Relaxed surfaces of Mg2LuBiO6 (R3)

Miller indices refer to the conventional cell with roughly a = 5.4 Å, c = 14.4 Å. A slab's termination, or an adsorbate's site, needn't be the most stable one. Unless it was free, the lattice is the bulk crystal's, which may come from another functional.

A (0001) slab (2 Bi, 2 Lu, 4 Mg and 12 O atoms), relaxed in r2SCAN with the first 6 atoms held:
20
Lattice="5.4176 0 0 -2.7088 4.6918 0 0 0 24.1343" pbc="T T F"
Mg 2.708 4.69 7.002
O 1.893 0.063 7.241
O 4.416 1.608 7.24
O 1.815 3.017 7.238
Bi -0.001 3.128 8.182
Lu 2.708 1.564 8.739
O 0.726 1.694 9.627
O -1.605 3.215 9.627
O 0.879 4.474 9.628
Mg 2.709 4.691 10.546
Mg 0 3.127 11.107
O 1.679 0.03 12.022
O 4.552 1.439 12.02
O 1.895 3.226 12.019
Bi 2.708 1.567 13.042
Lu -0.001 0.003 13.57
O 3.483 0.128 14.392
O 1.074 1.614 14.393
O 3.565 2.958 14.397
Mg -0.001 3.131 14.649

A (0001) slab with H added as an adsorbate (2 Bi, 1 H, 2 Lu, 4 Mg and 12 O atoms, net moment 1 μB), relaxed in r2SCAN with the first 6 atoms held:
21
Lattice="5.4176 0 0 -2.7088 4.6918 0 0 0 24.1343" pbc="T T F"
Mg 2.708 4.69 7.002
O 1.893 0.063 7.241
O 4.416 1.608 7.24
O 1.815 3.017 7.238
Bi -0.001 3.128 8.182
Lu 2.708 1.564 8.739
O 0.745 1.683 9.647
O -1.617 3.201 9.647
O 0.868 4.49 9.648
Mg 2.701 4.677 10.74
Mg 0.002 3.113 11.019
O -0.557 1.545 12.188
O 1.681 3.457 12.173
O -1.084 4.371 12.226
Bi 2.673 1.517 12.893
Mg 0.064 3.183 13.71
Lu 0.012 0.054 13.847
O 3.443 0.196 14.406
O 1.14 1.732 14.389
O -1.703 2.964 14.597
H 3.483 2.355 15.307

A (0001) slab (2 Bi, 2 Lu, 4 Mg and 12 O atoms), relaxed in r2SCAN with the first 6 atoms held:
20
Lattice="5.4176 0 0 -2.7088 4.6918 0 0 0 24.1343" pbc="T T F"
Mg 2.708 4.69 7.002
O 1.893 0.063 7.241
O 4.416 1.608 7.24
O 1.815 3.017 7.238
Bi -0.001 3.128 8.182
Lu 2.708 1.564 8.739
O 0.73 1.687 9.637
O -1.613 3.216 9.636
O 0.884 4.481 9.637
Mg 2.708 4.691 10.678
Mg 0 3.128 11.02
O -0.779 1.519 12.12
O 1.783 3.265 12.118
O -1.003 4.605 12.123
Bi 2.707 1.571 13.097
Lu -0.003 0.007 13.807
Mg -0.004 3.136 13.774
O 3.422 0.102 14.369
O 1.076 1.686 14.366
O 3.619 2.924 14.371
